Relaxed structures: P63/mmc Nb2AlC(0001) on Pm-3m ZrRu(111)

9 cells of Nb2AlC(0001) on 4 of ZrRu(111), with [2-1-10] along [10-1]; the film is strained by −0.9% and −0.9% in the plane and +0.9% along its normal. The learned potential PET-MAD placed the film on the substrate, for up to three pairs of terminations. DFT then relaxed up to 6 Å on each side of the interface, with the rest of the substrate held and the rest of the film rigid, and the same atoms of each slab alone.

The interface (18 Al, 18 C, 36 Nb, 28 Ru and 28 Zr atoms), relaxed in r2SCAN+rVV10:
128
Lattice="9.204 0 0 -4.602 7.9709 0 0 0 40.32" pbc="T T F"
Zr 0.001 2.656 7.302
Zr 4.603 2.656 7.302
Zr -2.3 6.641 7.302
Zr 2.302 6.641 7.302
Ru 2.299 1.324 8.248
Ru 6.901 1.324 8.248
Ru -0.002 5.309 8.248
Ru 4.6 5.309 8.248
Zr 2.3 3.983 8.995
Zr 6.902 3.983 8.995
Zr -0.001 7.969 8.995
Zr 4.601 7.969 8.995
Ru -0.002 2.654 9.97
Ru 4.6 2.654 9.97
Ru -2.303 6.64 9.97
Ru 2.299 6.64 9.97
Zr 2.3 1.328 10.924
Zr 6.902 1.328 10.924
Zr -0.001 5.313 10.924
Zr 4.601 5.313 10.924
Ru 2.3 3.984 11.869
Ru 6.902 3.984 11.869
Ru -0.001 7.969 11.869
Ru 4.601 7.969 11.869
Zr 0 2.657 12.822
Zr 4.602 2.657 12.822
Zr -2.301 6.642 12.822
Zr 2.301 6.642 12.822
Ru 2.301 1.328 13.761
Ru 6.903 1.328 13.761
Ru 0 5.314 13.761
Ru 4.602 5.314 13.761
Zr 4.603 0 14.715
Zr -2.299 3.985 14.72
Zr 2.308 3.986 14.713
Zr -4.598 7.966 14.713
Ru 4.606 2.644 15.614
Ru 0.004 2.655 15.618
Ru -2.286 6.647 15.615
Ru 2.295 6.647 15.612
Zr 2.302 1.329 16.572
Zr 6.905 1.322 16.569
Zr 0.008 5.317 16.57
Zr 4.605 5.313 16.559
Ru 0.005 0.015 17.446
Ru 2.292 3.975 17.446
Ru 4.604 0 17.491
Ru -2.281 3.976 17.455
Zr 4.606 2.624 18.54
Zr 0.001 2.658 18.474
Zr -2.269 6.659 18.544
Zr 2.292 6.65 18.543
Ru 4.616 5.306 19.022
Ru 2.366 1.296 19.24
Ru 6.845 1.291 19.226
Ru 0.008 5.386 19.226
Nb 4.603 0.013 21.012
Nb 1.497 0.02 21.317
Nb 7.713 0.014 21.303
Nb 3.043 2.699 21.316
Nb 6.17 2.702 21.306
Nb -1.544 5.281 21.309
Nb 1.554 5.288 21.304
Nb 0.001 2.669 21.379
Nb 4.607 5.324 21.418
C 4.6 1.77 22.457
C -1.522 7.106 22.458
C 1.519 7.107 22.453
C 1.536 1.783 22.575
C 7.659 1.781 22.569
C 3.066 4.444 22.615
C 6.133 4.443 22.616
C -0.002 4.452 22.57
C 4.598 7.099 22.615
Nb 3.089 0.887 23.758
Nb 6.103 0.886 23.76
Nb 4.598 3.534 23.831
Nb -1.539 3.558 23.848
Nb -3.051 6.227 23.831
Nb -0.005 6.247 23.761
Nb 3.037 6.231 23.827
Nb -0.008 0.903 23.85
Nb 1.527 3.561 23.85
Al 1.536 0.012 26.073
Al 4.604 0.012 26.073
Al 7.671 0.012 26.073
Al 0.001 2.669 26.073
Al 3.069 2.669 26.073
Al 6.137 2.669 26.073
Al -1.532 5.326 26.073
Al 1.536 5.326 26.073
Al 4.604 5.326 26.073
Nb 0.001 0.898 28.32
Nb 3.07 0.898 28.32
Nb 6.137 0.898 28.32
Nb -1.532 3.555 28.32
Nb 1.536 3.555 28.32
Nb 4.604 3.555 28.32
Nb -3.066 6.212 28.32
Nb 0.002 6.212 28.32
Nb 3.069 6.212 28.32
C 1.534 1.783 29.585
C 4.602 1.783 29.585
C 7.67 1.783 29.585
C 0 4.441 29.585
C 3.068 4.441 29.585
C 6.136 4.441 29.585
C -1.534 7.097 29.585
C 1.534 7.097 29.585
C 4.602 7.097 29.585
Nb 1.534 0.01 30.833
Nb 4.602 0.01 30.833
Nb 7.67 0.01 30.833
Nb 0 2.667 30.833
Nb 3.068 2.667 30.833
Nb 6.136 2.667 30.833
Nb -1.534 5.324 30.833
Nb 1.534 5.324 30.833
Nb 4.602 5.324 30.833
Al 0.005 0.895 33.066
Al 3.073 0.895 33.066
Al 6.141 0.895 33.066
Al -1.529 3.552 33.066
Al 1.539 3.552 33.066
Al 4.607 3.552 33.066
Al -3.063 6.209 33.066
Al 0.005 6.209 33.066
Al 3.073 6.209 33.066

The strained slab of P63/mmc Nb2AlC(0001) alone (18 Al, 18 C and 36 Nb atoms), relaxed in r2SCAN+rVV10:
72
Lattice="9.204 0 0 -4.602 7.9709 0 0 0 25.6" pbc="T T F"
Nb 1.546 0.008 6.915
Nb 4.614 0.008 6.915
Nb 7.682 0.008 6.915
Nb 0.012 2.665 6.915
Nb 3.08 2.665 6.915
Nb 6.148 2.665 6.915
Nb -1.522 5.322 6.915
Nb 1.546 5.322 6.915
Nb 4.614 5.322 6.915
C 1.534 1.786 8.121
C 4.601 1.786 8.121
C 7.669 1.786 8.121
C 0 4.443 8.121
C 3.067 4.443 8.121
C 6.136 4.443 8.121
C -1.534 7.1 8.121
C 1.534 7.1 8.121
C 4.601 7.1 8.121
Nb -0.007 0.904 9.392
Nb 3.061 0.904 9.392
Nb 6.129 0.904 9.392
Nb -1.541 3.561 9.392
Nb 1.527 3.561 9.392
Nb 4.595 3.561 9.392
Nb -3.075 6.218 9.392
Nb -0.007 6.218 9.392
Nb 3.061 6.218 9.392
Al 1.535 0.014 11.657
Al 4.603 0.014 11.657
Al 7.671 0.014 11.657
Al 0.001 2.671 11.657
Al 3.069 2.671 11.657
Al 6.137 2.671 11.657
Al -1.533 5.328 11.657
Al 1.535 5.328 11.657
Al 4.603 5.328 11.657
Nb 0.001 0.9 13.904
Nb 3.069 0.9 13.904
Nb 6.137 0.9 13.904
Nb -1.533 3.557 13.904
Nb 1.535 3.557 13.904
Nb 4.603 3.557 13.904
Nb -3.067 6.214 13.904
Nb 0.001 6.214 13.904
Nb 3.069 6.214 13.904
C 1.534 1.786 15.169
C 4.602 1.786 15.169
C 7.67 1.786 15.169
C 0 4.443 15.169
C 3.068 4.443 15.169
C 6.136 4.443 15.169
C -1.534 7.099 15.169
C 1.534 7.099 15.169
C 4.602 7.099 15.169
Nb 1.534 0.012 16.417
Nb 4.602 0.012 16.417
Nb 7.67 0.012 16.417
Nb 0 2.669 16.417
Nb 3.068 2.669 16.417
Nb 6.136 2.669 16.417
Nb -1.534 5.326 16.417
Nb 1.534 5.326 16.417
Nb 4.602 5.326 16.417
Al 0.004 0.897 18.65
Al 3.072 0.897 18.65
Al 6.14 0.897 18.65
Al -1.53 3.554 18.65
Al 1.539 3.554 18.65
Al 4.606 3.554 18.65
Al -3.063 6.211 18.65
Al 0.004 6.211 18.65
Al 3.072 6.211 18.65

The interface (18 Al, 18 C, 36 Nb, 28 Ru and 28 Zr atoms), relaxed in r2SCAN+rVV10:
128
Lattice="9.204 0 0 -4.602 7.9709 0 0 0 38.4" pbc="T T F"
Zr 0.001 2.656 6.579
Zr 4.603 2.656 6.579
Zr -2.3 6.641 6.579
Zr 2.302 6.641 6.579
Ru 2.299 1.324 7.524
Ru 6.901 1.324 7.524
Ru -0.002 5.309 7.524
Ru 4.6 5.309 7.524
Zr 2.3 3.983 8.272
Zr 6.902 3.983 8.272
Zr -0.001 7.969 8.272
Zr 4.601 7.969 8.272
Ru -0.002 2.654 9.246
Ru 4.6 2.654 9.246
Ru -2.303 6.64 9.246
Ru 2.299 6.64 9.246
Zr 2.3 1.328 10.201
Zr 6.902 1.328 10.201
Zr -0.001 5.313 10.201
Zr 4.601 5.313 10.201
Ru 2.3 3.984 11.146
Ru 6.902 3.984 11.146
Ru -0.001 7.969 11.146
Ru 4.601 7.969 11.146
Zr 0 2.657 12.098
Zr 4.602 2.657 12.098
Zr -2.301 6.642 12.098
Zr 2.301 6.642 12.098
Ru 2.301 1.328 13.037
Ru 6.903 1.328 13.037
Ru 0 5.314 13.037
Ru 4.602 5.314 13.037
Zr -2.298 3.987 13.973
Zr 2.303 3.984 13.994
Zr -4.596 7.967 13.971
Zr 0 7.968 13.973
Ru -0.018 2.643 14.883
Ru 4.624 2.644 14.881
Ru -2.296 6.64 14.943
Ru 2.304 6.665 14.883
Zr 6.907 1.326 15.844
Zr 2.302 1.318 15.855
Zr -0.011 5.32 15.857
Zr 4.611 5.317 15.855
Ru 2.305 3.983 16.646
Ru -2.298 3.988 16.782
Ru -4.593 7.966 16.781
Ru -0.001 7.966 16.782
Zr -0.031 2.643 17.686
Zr 4.638 2.635 17.689
Zr 2.299 6.676 17.686
Zr -2.307 6.645 17.929
Ru 2.296 1.517 18.483
Ru 0.159 5.223 18.486
Ru 4.437 5.221 18.483
Ru 6.9 1.33 18.723
Al 6.904 3.696 19.65
Al 4.856 0.138 19.651
Al 8.95 0.15 19.652
Al 0.882 3.183 20.209
Al 3.705 3.174 20.204
Al 2.286 5.615 20.209
Al 2.304 0.298 20.511
Al -0.891 5.826 20.517
Al 5.495 5.828 20.511
Nb -0.782 2.189 22.418
Nb 5.392 2.2 22.43
Nb 2.315 7.552 22.419
Nb 2.308 2.217 22.516
Nb 0.78 4.863 22.524
Nb 3.835 4.863 22.515
Nb -2.293 4.84 22.578
Nb -3.84 7.53 22.581
Nb -0.736 7.535 22.578
C 6.902 1.328 23.705
C 0.749 1.356 23.743
C 3.857 1.359 23.748
C -0.749 3.951 23.746
C 5.352 3.95 23.748
C 0.806 6.642 23.746
C 3.802 6.643 23.744
C 2.304 3.983 23.763
C -2.297 6.64 23.785
Nb 2.299 0.46 25.024
Nb 5.378 0.451 24.988
Nb 8.423 0.45 24.983
Nb 0.76 3.101 25.008
Nb 3.83 3.102 25.015
Nb 6.9 3.087 24.988
Nb 5.353 5.749 25.024
Nb -0.764 5.754 25.032
Nb 2.296 5.761 25.008
Al -0.767 2.212 27.265
Al 2.301 2.212 27.265
Al 5.369 2.212 27.265
Al -2.301 4.869 27.265
Al 0.767 4.869 27.265
Al 3.835 4.869 27.265
Al -3.835 7.526 27.265
Al -0.767 7.526 27.265
Al 2.301 7.526 27.265
Nb 2.304 0.444 29.511
Nb 5.372 0.444 29.511
Nb 8.44 0.444 29.511
Nb 0.769 3.101 29.511
Nb 3.837 3.101 29.511
Nb 6.905 3.101 29.511
Nb -0.764 5.758 29.511
Nb 2.304 5.758 29.511
Nb 5.372 5.758 29.511
C 0.77 1.327 30.791
C 3.838 1.327 30.791
C 6.906 1.327 30.791
C -0.764 3.984 30.791
C 2.304 3.984 30.791
C 5.372 3.984 30.791
C -2.298 6.641 30.791
C 0.77 6.641 30.791
C 3.838 6.641 30.791
Nb -0.765 2.214 31.97
Nb 2.303 2.214 31.97
Nb 5.371 2.214 31.97
Nb -2.299 4.871 31.97
Nb 0.769 4.871 31.97
Nb 3.837 4.871 31.97
Nb -3.833 7.528 31.97
Nb -0.765 7.528 31.97
Nb 2.303 7.528 31.97

The strained slab of P63/mmc Nb2AlC(0001) alone (18 Al, 18 C and 36 Nb atoms), relaxed in r2SCAN+rVV10:
72
Lattice="9.204 0 0 -4.602 7.9709 0 0 0 25.6" pbc="T T F"
Al 2.286 0.447 6.944
Al 5.353 0.446 6.943
Al 8.421 0.446 6.943
Al 0.751 3.103 6.944
Al 3.819 3.102 6.942
Al 6.887 3.104 6.944
Al -0.785 5.761 6.943
Al 2.285 5.76 6.944
Al 5.356 5.76 6.943
Nb -0.767 2.208 9.183
Nb 2.301 2.208 9.183
Nb 5.369 2.208 9.183
Nb -2.301 4.865 9.184
Nb 0.767 4.865 9.182
Nb 3.836 4.865 9.182
Nb -3.834 7.522 9.182
Nb -0.767 7.522 9.183
Nb 2.301 7.522 9.183
C 0.761 1.326 10.437
C 3.829 1.326 10.437
C 6.897 1.326 10.437
C -0.773 3.983 10.437
C 2.295 3.983 10.437
C 5.363 3.983 10.437
C -2.307 6.64 10.437
C 0.761 6.64 10.437
C 3.829 6.64 10.437
Nb 2.289 0.444 11.691
Nb 5.357 0.444 11.691
Nb 8.425 0.444 11.691
Nb 0.755 3.101 11.691
Nb 3.823 3.101 11.691
Nb 6.891 3.101 11.691
Nb -0.779 5.758 11.691
Nb 2.289 5.758 11.691
Nb 5.356 5.758 11.691
Al -0.776 2.212 13.943
Al 2.292 2.212 13.943
Al 5.36 2.212 13.943
Al -2.31 4.868 13.943
Al 0.758 4.868 13.943
Al 3.826 4.868 13.943
Al -3.844 7.525 13.943
Al -0.776 7.525 13.943
Al 2.292 7.525 13.943
Nb 2.295 0.443 16.189
Nb 5.363 0.443 16.189
Nb 8.431 0.443 16.189
Nb 0.761 3.1 16.189
Nb 3.829 3.1 16.189
Nb 6.897 3.1 16.189
Nb -0.773 5.757 16.189
Nb 2.295 5.757 16.189
Nb 5.363 5.757 16.189
C 0.762 1.326 17.469
C 3.83 1.326 17.469
C 6.898 1.326 17.469
C -0.772 3.983 17.469
C 2.296 3.983 17.469
C 5.364 3.983 17.469
C -2.306 6.64 17.469
C 0.762 6.64 17.469
C 3.83 6.64 17.469
Nb -0.774 2.213 18.648
Nb 2.294 2.213 18.648
Nb 5.362 2.213 18.648
Nb -2.308 4.87 18.648
Nb 0.76 4.87 18.648
Nb 3.828 4.87 18.648
Nb -3.842 7.527 18.648
Nb -0.774 7.527 18.648
Nb 2.294 7.527 18.648
